Relaxed point defects in Ag2CdSiS4 (I-42m)

Each is one defect in a periodic cell, named by the atoms that it adds and removes. Nearby atoms may have rearranged, and its site needn't be the most stable one. Unless it was free, the lattice is the bulk crystal's, which may come from another functional.

P in place of one S atom (Ag12Cd6PS23Si6, charge +1), loosely relaxed in r2SCAN:
48
Lattice="2.7742 -8.3226 -5.7882 -2.7742 8.3226 -5.7882 11.0968 0 0" pbc="T T T"
S 4.007 1.619 -10.376
S 7.268 -1.458 -10.31
S 9.593 1.646 -10.234
Ag 2.251 0.207 -9.229
Ag 5.899 -3.095 -9.094
Ag 5.453 2.851 -8.677
Ag 10.995 -2.857 -8.647
Ag 8.434 0.124 -8.586
Ag 0.603 2.386 -8.487
S -0.929 4.047 -7.175
S 12.288 -4.352 -7.076
S 6.587 1.191 -7.113
S 4.299 4.434 -7.086
S 6.686 -4.146 -7.03
S 9.968 -1.195 -7.044
S 3.593 -0.617 -6.874
P 1.851 0.82 -6.853
Cd 8.339 2.69 -5.921
Si 5.601 5.604 -5.864
Si 11.099 -5.563 -5.767
Si 5.532 -5.507 -5.842
Si 0.014 5.476 -5.844
Cd 8.325 -2.655 -5.73
Si 5.334 0.269 -5.651
Cd 2.824 2.903 -5.663
Cd 2.628 -2.839 -5.641
Si 0.143 -0.176 -5.645
S -1.395 6.583 -4.685
S 6.519 -1.154 -4.591
S 9.967 1.173 -4.576
S 6.817 4.333 -4.641
S 4.307 -4.363 -4.507
S 9.843 -4.356 -4.52
S 1.121 4.342 -4.411
S 1.105 -1.394 -4.205
S 4.408 1.477 -4.2
Ag 2.805 -0.016 -2.952
Ag 8.278 -0.025 -3.041
Ag 5.478 -2.756 -2.931
Ag -0.096 2.689 -2.866
Ag 11.088 -3.211 -2.653
Ag 5.708 3.15 -2.696
S 9.554 -1.576 -1.446
S 3.974 -1.573 -1.278
S 1.597 1.588 -1.343
S 7.16 1.566 -1.328
Cd 11.02 0.062 -0.098
Cd 5.583 -0.001 -0.045

P in place of one S atom (Ag32Cd16PS63Si16, charge -1), relaxed in r2SCAN:
128
Lattice="11.0968 11.0968 0 -11.0968 11.0968 0 0 11.0968 11.5764" pbc="T T T"
Cd 0.005 5.531 0.004
Si -2.775 8.316 0.009
Si 2.775 8.313 0.006
Cd -5.567 11.097 0.009
Cd 5.547 11.085 0
Si -8.324 13.858 0.019
Si -2.778 13.861 0.006
Si 2.772 13.863 0.001
Si 8.308 13.859 -0.001
Cd -5.553 16.634 0.015
Cd -0.008 16.637 -0.001
Cd 5.546 16.637 0.003
Si -2.775 19.411 0.014
Si 2.768 19.395 -0.001
Cd 0.006 22.195 0.07
S 1.561 3.965 1.298
S -1.563 7.112 1.296
S 3.97 7.107 1.309
S -3.977 9.525 1.295
S 1.569 9.524 1.292
S 7.121 9.524 1.304
S -7.129 12.645 1.309
S -1.563 12.657 1.294
S 3.981 12.662 1.298
S 9.505 12.682 1.3
S -3.982 15.056 1.309
S 1.571 15.068 1.298
S 7.107 15.069 1.294
S -1.566 18.207 1.305
S 3.98 18.194 1.296
S 1.587 20.587 1.299
Ag -2.793 5.564 2.885
Ag -5.537 8.311 2.883
Ag 0.005 8.326 2.898
Ag -2.778 11.104 2.897
Ag 2.773 11.099 2.895
Ag -5.573 13.868 2.918
Ag -0.001 13.875 2.899
Ag 5.553 13.868 2.907
Ag -8.324 16.616 2.918
Ag -2.781 16.646 2.901
Ag 2.761 16.651 2.907
Ag -5.548 19.421 2.902
Ag -0.007 19.445 2.923
Ag -2.747 22.192 2.918
Ag 2.707 22.174 2.962
Ag 0.003 24.92 2.955
P 1.202 23.394 4.372
S 1.2 6.756 4.503
S -1.203 9.892 4.497
S 4.339 9.891 4.5
S -4.332 12.292 4.508
S 1.203 12.295 4.499
S 6.751 12.296 4.512
S -6.766 15.421 4.534
S -1.201 15.435 4.501
S 4.339 15.433 4.501
S 9.865 15.491 4.507
S -4.35 17.84 4.503
S 1.207 17.846 4.515
S 6.743 17.838 4.504
S -1.242 20.949 4.532
S 4.403 20.959 4.512
Si 0.032 22.22 5.749
Cd 2.677 24.856 5.706
Si 0.001 11.091 5.794
Cd -2.778 13.869 5.794
Cd 2.775 13.867 5.796
Si -5.557 16.631 5.788
Si 0.005 16.639 5.8
Si 5.547 16.635 5.8
Cd -8.322 19.406 5.792
Cd -2.783 19.405 5.805
Cd 8.321 19.409 5.793
Cd 2.764 19.474 5.805
Si -5.551 22.19 5.798
Si 5.571 22.177 5.815
Cd -2.713 24.945 5.8
Si -0.008 27.75 5.809
S 1.209 9.89 7.088
S -1.194 12.3 7.089
S 4.337 12.295 7.093
S -4.338 15.443 7.087
S 1.21 15.43 7.094
S 6.758 15.424 7.079
S -6.745 17.848 7.086
S -1.204 17.823 7.098
S 4.339 17.844 7.081
S 9.888 17.869 7.104
S -4.365 20.98 7.098
S 1.175 20.968 7.111
S 6.79 20.975 7.109
S -1.219 23.358 7.113
S 4.383 23.387 7.09
S 1.206 26.564 7.086
Ag 2.776 22.198 8.644
Ag 0.001 24.973 8.644
Ag -2.752 11.103 8.705
Ag -5.553 13.882 8.679
Ag 0.005 13.873 8.701
Ag 5.549 13.877 8.687
Ag -8.316 16.643 8.677
Ag -2.78 16.644 8.693
Ag 2.787 16.645 8.693
Ag -5.556 19.416 8.695
Ag -0.007 19.416 8.691
Ag 5.545 19.421 8.684
Ag 11.096 19.432 8.699
Ag -8.327 22.199 8.7
Ag -2.782 22.186 8.692
Ag -2.775 27.74 8.686
S 1.559 12.652 10.305
S -1.584 15.066 10.285
S 3.978 15.063 10.296
S -3.98 18.21 10.291
S 1.57 18.206 10.29
S 7.114 18.206 10.297
S -7.126 20.605 10.286
S -1.576 20.611 10.292
S 3.968 20.618 10.285
S 9.535 20.623 10.317
S -3.985 23.753 10.293
S 1.575 23.764 10.273
S 7.103 23.76 10.277
S -1.573 26.154 10.286
S 3.974 26.164 10.287
S 1.57 29.288 10.276
Cd 0.006 22.194 11.559

P in place of one S atom (Ag32Cd16PS63Si16, atomic moments summing to 0.6 μB), loosely relaxed in r2SCAN:
128
Lattice="11.0968 11.0968 0 -11.0968 11.0968 0 0 11.0968 11.5764" pbc="T T T"
Cd -0.009 5.544 0.001
Si -2.782 8.304 0.032
Si 2.774 8.313 0.006
Cd 0.004 11.095 0.009
Cd 5.547 11.088 0.006
Si -2.78 13.864 0.005
Si 2.773 13.861 0.005
Si 8.328 13.858 0.007
Cd -5.555 16.631 0.004
Cd -0.002 16.636 0.006
Cd 5.549 16.633 0.029
Si -2.772 19.416 0.007
Si 2.77 19.413 0.004
Cd -0.005 22.181 0.01
S 1.581 3.978 1.279
S -1.578 7.09 1.321
S 3.983 7.11 1.299
S -3.994 9.507 1.316
S 1.57 9.511 1.302
S 7.131 9.529 1.303
S -7.115 12.659 1.28
S -1.575 12.66 1.3
S 3.982 12.661 1.302
S 9.541 12.665 1.3
S -3.977 15.07 1.302
S 1.573 15.066 1.301
S 7.138 15.066 1.305
S -1.553 18.225 1.301
S 3.983 18.222 1.302
S 1.579 20.624 1.294
Ag 0.004 8.319 2.904
Ag 5.548 8.341 2.898
Ag -2.797 11.114 2.897
Ag 2.763 11.11 2.9
Ag -5.572 13.898 2.896
Ag 0.001 13.876 2.902
Ag 5.556 13.882 2.897
Ag -8.294 16.628 2.903
Ag -2.769 16.665 2.895
Ag 2.763 16.666 2.894
Ag 0.006 19.469 2.913
Ag 5.495 19.477 2.95
Ag -2.738 22.2 2.911
Ag 2.63 22.326 2.925
Ag 0.124 24.865 2.923
Ag 8.369 16.591 2.957
S 1.209 6.726 4.496
S -1.206 9.896 4.481
S 4.331 9.888 4.5
S -4.367 12.301 4.495
S 1.198 12.294 4.509
S 6.743 12.281 4.494
S 9.955 15.347 4.487
S -6.757 15.429 4.53
S -1.212 15.43 4.502
S 4.334 15.434 4.492
S -4.35 17.844 4.491
S 1.188 17.838 4.498
S 6.74 17.832 4.453
S -1.23 20.963 4.535
S 4.255 21.054 4.476
P 1.239 23.443 4.506
Cd -2.777 8.314 5.741
Si -0.006 11.086 5.795
Cd -2.78 13.859 5.795
Cd 2.772 13.864 5.8
Si -5.545 16.641 5.792
Si -0.006 16.631 5.798
Si 5.547 16.638 5.775
Cd -8.326 19.408 5.793
Cd -2.793 19.393 5.81
Cd 2.753 19.409 5.788
Si -5.557 22.182 5.795
Si -0.01 22.184 5.815
Si 5.53 22.204 5.794
Cd -2.786 24.937 5.794
Cd 2.75 24.948 5.813
Si 0.016 27.719 5.796
S 9.872 17.831 7.048
S 6.738 20.958 7.048
S 1.194 9.876 7.09
S -1.212 12.282 7.092
S 4.342 12.292 7.09
S 1.208 15.434 7.093
S 6.764 15.447 7.07
S -4.322 15.453 7.087
S -1.199 17.833 7.1
S -6.736 17.857 7.086
S 4.356 17.854 7.068
S -4.353 20.984 7.094
S 1.195 20.964 7.11
S -1.235 23.371 7.114
S 4.392 23.407 7.123
S 1.22 26.583 7.13
Ag 2.762 11.108 8.684
Ag -5.516 13.921 8.702
Ag -0.003 13.872 8.683
Ag 5.549 13.887 8.671
Ag -8.282 16.689 8.709
Ag -2.775 16.662 8.708
Ag 2.788 16.664 8.676
Ag -5.549 19.43 8.702
Ag -0.015 19.422 8.704
Ag 5.55 19.433 8.698
Ag 11.066 19.408 8.673
Ag -2.785 22.173 8.712
Ag 2.777 22.211 8.659
Ag 8.292 22.183 8.671
Ag -0.004 24.976 8.653
Ag -2.762 27.757 8.697
S 1.559 12.657 10.288
S -1.57 15.06 10.286
S 3.974 15.066 10.27
S -3.987 18.207 10.306
S 1.571 18.202 10.287
S 7.116 18.209 10.293
S -7.132 20.618 10.281
S -1.579 20.604 10.315
S 3.967 20.62 10.284
S 9.518 20.619 10.281
S -3.992 23.763 10.286
S 1.567 23.762 10.279
S 7.121 23.754 10.289
S -1.572 26.157 10.284
S 3.98 26.167 10.297
S 1.558 29.314 10.287
Si 2.776 13.863 11.565
Cd -5.548 22.174 11.575

Pd in place of one Ag atom (Ag11Cd6PdS24Si6, charge +1), relaxed in r2SCAN:
48
Lattice="2.7742 -8.3226 -5.7882 -2.7742 8.3226 -5.7882 11.0968 0 0" pbc="T T T"
S 1.618 -1.603 -10.402
S 7.181 -1.631 -10.28
S 3.918 1.53 -10.34
S 9.633 1.665 -10.267
Ag 11.155 -2.719 -8.756
Ag 8.405 0.058 -8.791
Ag 5.546 2.708 -8.766
Ag 5.481 -2.693 -8.629
Ag 2.66 0.572 -8.505
Pd 0.749 2.71 -8.41
S -0.899 4.136 -7.276
S 4.188 -1.09 -7.16
S 6.741 1.159 -7.153
S 12.254 -4.362 -7.141
S 6.669 -4.348 -7.083
S 9.86 -1.242 -7.109
S 4.399 4.319 -7.127
S 1.157 1.237 -6.775
Cd 2.66 -2.753 -5.863
Cd 8.361 2.747 -5.936
Si 0.082 5.517 -5.854
Si 5.451 -5.573 -5.825
Si 11.119 -5.58 -5.786
Cd 8.305 -2.826 -5.809
Si 5.516 0.006 -5.834
Si 5.604 5.52 -5.827
Cd 2.818 8.236 -5.786
Si 10.937 -0.117 -5.675
Cd 2.92 2.901 -5.638
S 6.687 -1.263 -4.577
S 6.84 4.308 -4.571
S 9.893 -4.36 -4.513
S 4.22 -4.339 -4.513
S 4.381 1.194 -4.462
S 9.757 1.158 -4.464
S 1.218 4.352 -4.467
S 1.124 -1.262 -4.436
Ag -0.064 2.751 -2.951
Ag 5.562 -2.872 -2.923
Ag 8.176 -0.082 -2.857
Ag 2.761 -0.023 -2.926
Ag 5.589 2.854 -2.893
Ag 11.161 -3.007 -2.768
S 4.032 -1.579 -1.353
S 9.575 -1.613 -1.366
S 1.52 1.549 -1.347
S 7.074 1.562 -1.275
Cd 11.062 -0.007 -0.005

Pd in place of one Ag atom (Ag11Cd6PdS24Si6, charge +3), relaxed in r2SCAN:
48
Lattice="2.7742 -8.3226 -5.7882 -2.7742 8.3226 -5.7882 11.0968 0 0" pbc="T T T"
Cd 5.542 -0.009 -11.513
S 1.652 -1.657 -10.285
S 7.134 -1.624 -10.301
S 3.932 1.617 -10.272
S 9.635 1.618 -10.227
Ag 11.053 -2.852 -8.785
Ag 8.241 -0.018 -8.797
Pd 0.347 2.537 -8.802
Ag 5.453 -2.714 -8.665
Ag 2.613 0.267 -8.708
Ag 5.627 2.768 -8.732
S 10.242 -0.845 -7.354
S 0.566 0.788 -7.434
S 4.245 -1.089 -7.16
S -0.905 4.161 -7.184
S 4.432 4.435 -7.212
S 6.61 -4.395 -7.115
S 12.257 -4.263 -7.075
S 6.784 1.192 -7.128
Cd 2.724 -2.669 -5.866
Cd 8.354 2.835 -5.929
Si 5.616 5.593 -5.856
Si 5.425 -5.617 -5.821
Si 5.54 0.019 -5.844
Si 0.112 5.484 -5.801
Si 11.135 -5.492 -5.741
Cd -2.731 8.248 -5.743
Si 10.973 -0.004 -5.465
Cd 3.224 3.156 -5.467
Cd 7.943 -3.212 -5.376
S 6.747 4.303 -4.566
S 4.19 -4.346 -4.522
S 6.781 -1.16 -4.532
S 4.335 1.157 -4.477
S 1.225 4.235 -4.458
S 10.002 -4.241 -4.416
S 1.194 -1.178 -4.391
S 9.757 1.265 -4.39
Ag 5.514 -2.794 -3.03
Ag 5.567 2.782 -2.873
Ag 2.856 -0.051 -2.791
Ag -0.058 2.81 -2.794
Ag 11.266 -2.891 -2.659
Ag 8.213 0.035 -2.747
S 4.089 -1.616 -1.274
S 9.605 -1.536 -1.343
S 1.499 1.494 -1.315
S 7.087 1.629 -1.176

Pd in place of one Ag atom (Ag11Cd6PdS24Si6, charge -1), loosely relaxed in r2SCAN:
48
Lattice="2.7742 -8.3226 -5.7882 -2.7742 8.3226 -5.7882 11.0968 0 0" pbc="T T T"
Cd 0.022 0.023 -11.55
Cd 5.647 -0.024 -11.496
S 4.009 1.556 -10.295
S 9.619 1.663 -10.283
S 7.233 -1.587 -10.193
S 1.614 -1.502 -10.232
Ag 11.047 -2.792 -8.777
Ag 5.532 -2.754 -8.699
Ag 2.755 0.116 -8.597
Ag 8.515 0.118 -8.643
Ag 5.506 2.777 -8.633
Pd -0.753 2.553 -8.218
S 6.751 -4.359 -7.1
S 12.26 -4.314 -7.095
S 4.275 -1.25 -7.062
S 6.698 1.117 -7.114
S 1.064 1.281 -7.123
S 4.313 4.372 -7.06
S -1.229 4.577 -7.132
S 9.915 -1.273 -7.037
Cd 8.508 2.647 -6.069
Si 5.548 -5.559 -5.783
Si 11.102 -5.539 -5.77
Cd 8.3 -2.805 -5.773
Si 0.026 -0.014 -5.781
Si 5.503 -0.042 -5.791
Cd 2.722 2.747 -5.83
Si 5.583 5.518 -5.768
Si 0.011 5.603 -5.769
Cd 2.806 -2.899 -5.725
S 6.848 4.235 -4.627
S 9.867 -4.364 -4.47
S 1.278 -1.196 -4.515
S 6.698 -1.249 -4.484
S 9.892 1.15 -4.466
S 4.328 1.205 -4.512
S 1.186 4.338 -4.492
S 4.282 -4.523 -4.439
Ag 10.997 -2.638 -2.983
Ag 5.426 -2.873 -2.944
Ag 2.844 -0.032 -2.854
Ag 8.257 -0.013 -2.902
Ag -0.037 2.78 -2.881
Ag 5.592 2.813 -2.946
S 9.502 -1.53 -1.266
S 1.59 1.561 -1.326
S 7.108 1.582 -1.275
S 4.076 -1.54 -1.233

Pd in place of one Ag atom (Ag31Cd16PdS64Si16, atomic moments summing to 0.8 μB), relaxed in r2SCAN:
128
Lattice="11.0968 11.0968 0 -11.0968 11.0968 0 0 11.0968 11.5764" pbc="T T T"
Cd 5.526 5.539 0.003
Si -2.81 8.315 0.047
Si 2.767 8.288 0.018
Cd -0.004 11.09 0.003
Cd 5.536 11.06 0.026
Cd 11.042 11.119 0.048
Si 8.338 13.839 0.014
Si -2.789 13.875 0.007
Si 2.773 13.856 0
Cd -0.011 16.622 0.001
Cd 5.525 16.632 0.028
Si -2.763 19.419 0.008
Si 2.742 19.441 0.013
S 1.498 3.985 1.266
S 3.978 7.102 1.329
S -4.023 9.524 1.324
S 1.566 9.511 1.298
S 7.169 9.545 1.317
S -7.124 12.707 1.269
S -1.582 12.664 1.292
S 3.979 12.658 1.299
S 9.638 12.807 1.342
S -3.966 15.102 1.303
S 1.57 15.063 1.293
S 7.128 15.066 1.287
S -1.545 18.227 1.3
S 3.956 18.233 1.294
S 1.585 20.678 1.321
S -1.629 7.098 1.354
Ag 8.434 11.211 2.826
Ag 0.008 8.302 2.899
Ag 5.558 8.373 2.88
Ag -2.797 11.118 2.896
Ag 2.755 11.105 2.897
Ag -8.478 11.419 2.911
Ag -5.535 13.896 2.875
Ag 0.004 13.872 2.898
Ag 5.574 13.873 2.891
Ag -8.369 16.583 2.887
Ag -2.747 16.686 2.897
Ag 2.752 16.679 2.894
Ag 0.007 19.493 2.892
Ag 8.414 16.457 3.012
Ag 5.469 19.466 2.971
Pd -10.309 13.804 3.136
S 10.184 15.253 4.347
S 6.764 17.794 4.394
S 1.247 6.763 4.504
S -1.206 9.892 4.474
S 4.343 9.905 4.5
S -4.368 12.299 4.497
S 1.195 12.286 4.517
S 6.775 12.279 4.476
S -6.744 15.436 4.498
S -1.218 15.419 4.501
S 4.33 15.425 4.467
S -4.36 17.845 4.489
S 1.169 17.85 4.493
S -1.253 20.982 4.528
S 4.24 21.075 4.458
S 1.224 23.354 4.76
Cd -2.78 8.289 5.695
Cd 8.424 13.865 5.67
Si -11.031 16.593 5.744
Si 5.57 16.62 5.734
Si -0.014 11.078 5.798
Cd -2.781 13.851 5.806
Cd 2.776 13.865 5.796
Si -5.546 16.64 5.793
Si -0.016 16.63 5.793
Cd -8.304 19.443 5.819
Cd -2.807 19.391 5.807
Cd 2.758 19.415 5.774
Si -5.534 22.201 5.787
Si 5.525 22.184 5.778
Cd -8.257 13.938 5.896
Si -0.084 22.107 5.909
S 6.825 15.425 6.988
S 9.843 17.75 6.968
S 4.394 17.852 7.028
S 6.746 20.938 7.021
S 1.165 9.858 7.103
S -1.219 12.274 7.097
S 4.365 12.314 7.086
S -4.353 15.427 7.089
S 1.205 15.438 7.084
S -6.744 17.846 7.093
S -1.229 17.818 7.09
S -4.358 20.983 7.093
S -1.269 23.369 7.149
S 4.375 23.376 7.128
S 1.233 26.573 7.145
S 1.157 20.904 7.158
Ag 2.766 11.12 8.641
Ag 5.575 13.969 8.635
Ag 2.791 16.714 8.629
Ag 10.968 19.348 8.608
Ag -0.003 13.88 8.682
Ag -2.829 16.676 8.704
Ag 8.306 16.665 8.698
Ag -5.563 19.439 8.708
Ag 5.554 19.436 8.694
Ag 2.77 22.171 8.675
Ag 8.283 22.154 8.66
Ag 0 24.967 8.674
Ag 5.603 24.95 8.726
Ag -8.293 16.743 8.762
Ag -0.067 19.348 8.76
Ag -2.859 22.195 8.759
S -1.615 15.053 10.245
S 1.549 12.645 10.273
S 3.944 15.087 10.262
S -4.013 18.218 10.317
S 1.564 18.165 10.315
S 7.117 18.214 10.295
S -7.16 20.635 10.278
S -1.611 20.614 10.319
S 3.966 20.591 10.295
S 9.533 20.616 10.283
S 1.569 23.749 10.278
S 7.132 23.704 10.316
S -4.041 23.804 10.301
S -1.583 26.158 10.276
S 3.977 26.158 10.282
S 1.504 29.357 10.3
Si 2.734 13.881 11.545
Cd -0.117 16.648 11.569
Cd -5.573 22.18 11.575

Cu in place of one Ag atom (Ag31Cd16CuS64Si16), relaxed in r2SCAN:
128
Lattice="11.0968 11.0968 0 -11.0968 11.0968 0 0 11.0968 11.5764" pbc="T T T"
Cd 5.544 11.091 0.007
Cd -5.543 16.645 0.006
Si -2.727 2.803 0.063
Cd 0.047 5.529 0.067
Cd 11.047 11.111 0.066
Si -8.367 13.834 0.063
S -1.563 7.126 1.295
S 3.976 7.115 1.292
S -3.974 9.524 1.28
S 1.579 9.533 1.287
S 7.127 9.523 1.293
S -7.121 12.637 1.319
S -1.569 12.665 1.283
S 3.979 12.667 1.289
S -3.974 15.067 1.287
S 1.575 15.071 1.284
S 7.129 15.1 1.318
S -1.573 18.202 1.287
S 3.979 18.211 1.279
S 1.564 20.605 1.293
S 1.479 3.857 1.421
S 9.626 12.784 1.421
Ag 2.759 5.522 2.845
Ag 8.334 11.144 2.845
Ag -2.729 5.564 2.932
Ag -5.547 8.33 2.885
Ag 0.003 8.349 2.895
Ag 5.549 8.33 2.892
Ag -2.775 11.103 2.882
Ag 2.774 11.112 2.895
Cu -11.085 13.872 2.892
Ag -5.54 13.873 2.884
Ag 0.001 13.878 2.889
Ag 5.545 13.885 2.884
Ag -2.78 16.646 2.894
Ag 2.773 16.656 2.883
Ag -0.001 19.407 2.901
Ag 2.722 22.191 2.921
S 10.013 15.344 4.349
S 1.086 23.481 4.356
S 1.224 6.749 4.462
S -1.209 9.896 4.493
S 4.341 9.893 4.494
S -4.343 12.293 4.487
S 1.198 12.297 4.497
S 6.74 12.297 4.476
S -6.747 15.438 4.474
S -1.205 15.438 4.495
S 4.337 15.441 4.487
S -4.347 17.842 4.495
S 1.205 17.837 4.496
S 6.748 17.842 4.486
S -1.232 20.987 4.462
S 4.341 20.99 4.484
Cd -8.34 13.827 5.694
Cd 8.34 13.913 5.693
Si -11.065 16.594 5.713
Si -0.031 22.232 5.715
Cd -2.779 8.323 5.773
Si -5.549 11.095 5.779
Si -0.002 11.092 5.792
Si 5.548 11.102 5.784
Cd -2.775 13.866 5.784
Cd 2.776 13.868 5.783
Si -5.548 16.63 5.784
Si 0.001 16.639 5.792
Si 5.549 16.636 5.781
Cd -8.321 19.416 5.786
Cd -2.777 19.416 5.786
Cd 2.779 19.413 5.776
S 9.885 17.778 6.998
S 1.218 21.053 7.003
S -1.222 23.424 7.028
S 1.228 26.505 7.031
S 1.192 9.875 7.087
S -1.2 12.302 7.085
S 4.347 12.305 7.086
S -4.341 15.43 7.087
S 1.205 15.431 7.085
S 6.763 15.421 7.057
S -6.747 17.84 7.075
S 4.348 17.838 7.082
S -1.188 17.859 7.085
S -4.342 20.994 7.079
S 6.753 20.992 7.08
S 4.34 23.411 7.053
Ag 0.043 19.471 8.65
Ag -2.777 11.112 8.688
Ag 2.761 11.113 8.682
Ag -0.002 13.877 8.698
Ag 5.501 13.931 8.705
Ag -8.32 16.625 8.66
Ag -2.756 16.645 8.682
Ag 2.779 16.646 8.689
Ag 8.33 16.648 8.667
Ag -5.551 19.426 8.675
Ag 5.547 19.427 8.676
Ag 11.045 19.382 8.651
Ag -2.768 22.234 8.663
Ag 2.779 22.208 8.666
Ag 5.588 24.926 8.703
Ag -0.003 24.974 8.658
S 1.544 12.64 10.319
S -1.548 15.094 10.318
S -3.972 18.213 10.272
S 1.558 18.208 10.29
S 7.12 18.209 10.271
S -7.131 20.618 10.273
S -1.572 20.63 10.26
S 3.973 20.623 10.272
S 9.531 20.624 10.29
S -4.001 23.774 10.27
S 1.567 23.767 10.27
S -1.572 26.161 10.271
S 3.994 26.156 10.272
S 1.567 29.298 10.257
S 3.91 15.081 10.358
S 7.181 23.753 10.357
Cd -5.54 16.644 11.57
Si -2.765 19.419 11.564
Si 2.773 19.417 11.57
Cd -5.556 22.189 11.569
Cd 0 22.193 11.565
Si -2.778 24.961 11.564
Si 2.778 24.965 11.565
Cd 0.001 27.736 11.564
Si -2.773 30.509 11.571
Si 2.763 30.507 11.562

Ru in place of one Ag atom (Ag11Cd6RuS24Si6, charge +1, atomic moments summing to 3.5 μB), relaxed in r2SCAN:
48
Lattice="2.7742 -8.3226 -5.7882 -2.7742 8.3226 -5.7882 11.0968 0 0" pbc="T T T"
Cd 5.565 -0.01 -11.562
S 1.582 -1.634 -10.299
S 7.141 -1.57 -10.276
S 3.976 1.539 -10.26
S 9.611 1.637 -10.233
Ag 5.552 -2.786 -8.686
Ag 11.093 -2.797 -8.683
Ag 2.742 -0.009 -8.665
Ag 8.376 0.009 -8.734
Ru 0.003 2.774 -8.671
Ag 5.552 2.772 -8.689
S 12.328 -4.335 -7.072
S 4.322 -1.219 -7.084
S 9.881 -1.22 -7.099
S 6.743 1.164 -7.118
S 1.148 1.263 -7.137
S -1.144 4.284 -7.138
S 4.36 4.38 -7.119
S 6.718 -4.347 -7.036
Si 5.547 -5.605 -5.774
Si 11.105 -5.497 -5.773
Cd 8.312 -2.77 -5.776
Cd 2.754 -2.743 -5.778
Si 5.538 -0.007 -5.796
Si 11.041 0.006 -5.801
Cd 2.84 2.788 -5.818
Cd 8.264 2.757 -5.818
Si 0.061 5.539 -5.799
Si 5.563 5.55 -5.794
Cd -2.748 8.286 -5.775
S 9.901 -4.318 -4.472
S 6.732 -1.214 -4.491
S 1.197 -1.145 -4.514
S 4.352 1.217 -4.502
S 9.864 1.232 -4.518
S 1.238 4.311 -4.519
S 6.752 4.327 -4.501
S 4.265 -4.416 -4.448
Ag 5.496 -2.789 -2.944
Ag 11.13 -2.763 -2.876
Ag 2.783 0.017 -2.897
Ag 8.324 -0.003 -2.906
Ag 0.003 2.771 -2.906
Ag 5.556 2.769 -2.844
S 3.995 -1.558 -1.309
S 9.554 -1.559 -1.293
S 1.549 1.554 -1.284
S 7.162 1.563 -1.247

Ru in place of one Ag atom (Ag11Cd6RuS24Si6, charge +3), relaxed in r2SCAN:
48
Lattice="2.7742 -8.3226 -5.7882 -2.7742 8.3226 -5.7882 11.0968 0 0" pbc="T T T"
Cd 5.579 -0.007 -11.535
S 1.616 -1.736 -10.333
S 7.133 -1.6 -10.27
S 3.951 1.495 -10.206
S 9.665 1.689 -10.057
Ag 8.37 -0.045 -8.771
Ag 5.552 -2.857 -8.682
Ag 11.121 -2.84 -8.674
Ru 0.004 2.769 -8.672
Ag 5.549 2.772 -8.711
Ag 2.757 -0.091 -8.626
S 1.095 1.295 -7.315
S -1.087 4.245 -7.317
S 6.707 1.124 -7.175
S 4.395 4.421 -7.175
S 4.319 -1.284 -7.067
S 9.868 -1.251 -7.13
S 6.676 -4.375 -6.958
S 12.385 -4.336 -7.033
Cd 8.175 2.727 -5.876
Cd 2.928 2.815 -5.877
Si 5.527 -0.012 -5.806
Si 10.957 0.025 -5.841
Si 0.146 5.517 -5.842
Si 5.576 5.554 -5.805
Si 5.529 -5.681 -5.732
Si 11.122 -5.421 -5.733
Cd 8.298 -2.773 -5.746
Cd 2.701 -2.693 -5.733
Cd -2.695 8.235 -5.734
S 9.827 1.294 -4.58
S 1.276 4.248 -4.582
S 6.745 -1.179 -4.481
S 1.165 -1.043 -4.544
S 4.336 1.221 -4.516
S 6.769 4.322 -4.516
S 9.925 -4.278 -4.419
S 4.212 -4.468 -4.268
Ag 5.505 -2.731 -2.981
Ag 2.757 0.065 -2.885
Ag 8.326 0.079 -2.891
Ag 0.001 2.773 -2.935
Ag 11.12 -2.694 -2.84
Ag 5.547 2.775 -2.823
S 4.007 -1.529 -1.341
S 9.56 -1.499 -1.28
S 1.49 1.559 -1.245
S 7.197 1.598 -1.172

Ru in place of one Ag atom (Ag11Cd6RuS24Si6, charge -1, atomic moments summing to 1.8 μB), loosely relaxed in r2SCAN:
48
Lattice="2.7742 -8.3226 -5.7882 -2.7742 8.3226 -5.7882 11.0968 0 0" pbc="T T T"
Cd 5.715 0.019 -11.403
S 3.985 1.551 -10.263
S 9.677 1.659 -10.311
S 7.345 -1.567 -10.184
S 1.686 -1.466 -10.162
Ag 11.072 -2.822 -8.815
Ag 5.608 -2.646 -8.655
Ag 8.625 0.188 -8.613
Ag 5.481 2.808 -8.612
Ag 2.668 0.244 -8.464
Ru -0.922 2.774 -8.3
S 6.564 0.985 -7.204
S 0.859 1.421 -7.184
S 6.748 -4.381 -7.099
S 12.267 -4.34 -7.106
S 4.157 -1.304 -7.053
S 9.917 -1.306 -7.041
S 4.309 4.387 -7.044
S -1.13 4.637 -6.984
Cd 8.384 2.54 -6.224
Cd 2.679 2.724 -5.889
Si 5.542 -5.566 -5.768
Si 11.091 -5.548 -5.8
Cd 8.244 -2.78 -5.787
Si 5.408 -0.092 -5.808
Si 11.047 0.023 -5.784
Si 5.638 5.496 -5.779
Cd -2.705 8.256 -5.802
Cd 2.731 -2.922 -5.663
Si 0.149 5.681 -5.676
S 6.879 4.179 -4.649
S 9.828 -4.384 -4.521
S 6.652 -1.242 -4.49
S 1.259 -1.11 -4.523
S 4.276 1.204 -4.536
S 9.795 1.151 -4.472
S 4.294 -4.504 -4.417
S 1.3 4.379 -4.433
Ag 11.283 -2.959 -3.084
Ag -0.047 2.779 -2.974
Ag 5.582 2.792 -2.96
Ag 5.416 -2.843 -2.915
Ag 8.307 -0.125 -2.855
Ag 2.839 -0.01 -2.808
S 9.613 -1.652 -1.327
S 7.138 1.544 -1.292
S 1.553 1.588 -1.317
S 4.155 -1.457 -1.177
